Relaxed point defects in LaLu3Cr6O24 (P-1)

Each is one defect in a periodic cell, named by the atoms that it adds and removes. Nearby atoms may have rearranged, and its site needn't be the most stable one. Unless it was free, the lattice is the bulk crystal's, which may come from another functional.

One interstitial Ag atom (AgCr12La2Lu6O48, net moment 1 μB), relaxed in r2SCAN with the lattice free:
69
Lattice="0.0037 -0.0431 9.6153 9.57 0.1585 0.0029 9.7902 13.2303 9.5594" pbc="T T T"
O 5.581 0.482 1.533
Lu 9.185 1.723 2.383
O 9.618 3.775 3.119
O 1.333 0.833 3.516
Cr 10.728 4.759 3.809
O 12.14 3.968 3.926
O 7.963 1.234 4.139
O 5.637 4.179 4.141
Cr 2.363 0.077 4.54
Cr 7.153 0.117 5.021
O 10.227 5.267 5.281
O 3.014 1.176 5.558
Cr 5.885 4.537 5.709
O 5.941 0.846 5.839
O 5.491 6.098 5.976
O 7.463 4.311 6.097
O 4.92 3.601 6.651
O 8.283 7.336 6.736
Ag 11.731 8.826 6.844
Lu 4.415 1.584 7.207
Lu 9.082 5.31 7.167
La 15.418 8.285 7.169
O 9.797 3.332 7.848
O 0.707 0.533 7.943
O 13.141 7.559 8.025
O 14.509 10.325 8.096
O 10.839 6.165 8.165
O 11.916 10.985 8.152
O 2.685 2.279 8.364
Cr 10.658 2.151 8.586
Cr 13.438 11.423 8.636
O 5.881 1.736 8.83
O 7.829 5.459 8.956
Cr 12.081 6.786 9.04
O 8.979 11.293 8.955
O 6.509 7.707 9.445
O 12.865 5.596 9.823
Cr 7.304 6.463 10.149
O 11.501 7.85 10.141
O 10.34 2.141 10.196
O 13.521 11.498 10.271
Cr 5.919 1.88 10.46
Cr 8.692 11.258 10.57
O 16.677 11.098 10.815
O 7.404 2.376 10.943
O 4.774 2.941 10.927
O 8.587 7.043 10.996
O 6.282 5.661 11.125
O 18.644 12.871 11.224
O 9.584 10.063 11.262
La 4.148 4.938 12.032
Lu 10.225 8.092 11.956
Lu 14.911 11.772 11.952
O 11.11 6.017 12.442
O 14.492 9.788 12.692
O 11.946 8.99 13.014
O 13.932 7.226 13.062
O 13.341 12.58 13.238
Cr 13.5 8.742 13.465
O 16.324 12.223 13.574
O 9.211 8.12 13.82
O 11.354 12.186 14.987
O 13.642 8.925 15.097
Cr 8.648 8.629 15.301
O 7.171 9.362 15.302
O 17.956 12.622 15.645
O 9.825 9.683 16.009
Lu 10.093 11.721 16.742
O 13.801 12.832 17.602
